Relaxed surfaces of SnTe5 (P-3m1)

Miller indices refer to the conventional cell with roughly a = 4.2 Å, c = 12.1 Å. A slab's termination, or an adsorbate's site, needn't be the most stable one. Unless it was free, the lattice is the bulk crystal's, which may come from another functional.

A (01-13) slab (5 Sn and 25 Te atoms), relaxed in r2SCAN+rVV10 with the first 12 atoms held:
30
Lattice="4.3306 0 0 -2.1653 16.1474 0 0 0 27.0907" pbc="T T F"
Te 2.165 2.115 11.258
Sn 0 0 11.569
Te 0 14.033 11.88
Te 2.165 11.58 12.52
Te 0 9.38 12.914
Te 2.165 7.181 13.308
Te 0 4.728 13.948
Sn 2.165 2.613 14.259
Te 0 0.499 14.57
Te 0 14.193 15.21
Te 2.165 11.994 15.604
Te 0 9.794 15.998
Te 2.167 6.398 7.375
Te 0.001 4.351 7.898
Te 2.166 2.179 8.354
Te 2.166 15.424 8.507
Sn 0.001 13.466 9.044
Te 2.169 11.302 9.105
Te -0.003 9.115 9.798
Te 2.166 6.956 10.352
Te 0.002 4.667 10.988
Te 2.165 7.212 16.788
Sn -0.002 5.218 17.31
Te 2.166 2.827 17.423
Te -0.002 0.793 17.999
Te 0 14.645 18.031
Te 2.166 12.148 18.954
Sn 2.164 7.868 19.617
Te -0.001 10.304 19.735
Te -0.002 5.93 20.199

A (01-13) slab (10 Sn and 50 Te atoms), relaxed in r2SCAN+rVV10 with the first 22 atoms held:
60
Lattice="8.6613 0 0 -2.1653 16.1474 0 0 0 27.7305" pbc="T T F"
Te 2.165 11.994 11.486
Te 6.496 11.994 11.486
Te 0 9.794 11.88
Te 4.331 9.794 11.88
Te 2.165 7.341 12.52
Te 6.496 7.341 12.52
Sn 0 5.227 12.832
Sn 4.331 5.227 12.832
Te 2.165 3.112 13.143
Te 6.496 3.112 13.143
Te 0 0.659 13.783
Te 4.331 0.659 13.783
Te 0 14.607 14.177
Te 4.331 14.607 14.177
Te 2.165 12.407 14.57
Te 6.496 12.407 14.57
Te 0 9.954 15.21
Te 4.331 9.954 15.21
Sn 2.165 7.84 15.522
Sn 6.496 7.84 15.522
Te 0 5.725 15.833
Te 4.331 5.725 15.833
Te 2.285 2.179 7.025
Sn -1.834 16.092 7.424
Sn 4.356 0.203 7.478
Te 0.315 14.188 7.884
Te 4.56 13.521 8.099
Te 2.289 11.089 8.207
Te 6.495 11.592 8.181
Te 6.768 6.971 8.854
Te -0.034 9.108 8.948
Te 4.304 9.349 8.896
Te 2.275 6.887 9.028
Te 0.06 4.892 9.585
Te 4.294 4.907 9.628
Sn 2.225 2.741 9.932
Te 0.008 0.681 10.285
Sn 6.529 2.695 10.258
Te 4.332 0.72 10.404
Te 4.36 14.145 10.931
Te 0.034 14.245 11.194
Te 2.143 3.409 16.342
Te 6.463 3.348 16.518
Te 0.029 1.12 16.794
Te 4.192 1.098 16.788
Te -0.004 15.143 17.312
Te 4.307 15.075 17.27
Te 2.147 12.564 17.674
Te 6.531 12.552 17.668
Sn -0.032 10.52 18.032
Sn 4.301 10.483 18.062
Te 2.18 8.277 18.678
Te 6.486 8.306 18.724
Te 2.122 3.924 19.245
Te 4.252 6.251 19.189
Te 6.447 4.007 19.29
Te -0.16 6.049 19.269
Te 0.1 1.466 19.869
Te 4.255 1.578 19.906
Te 4.311 15.932 20.044
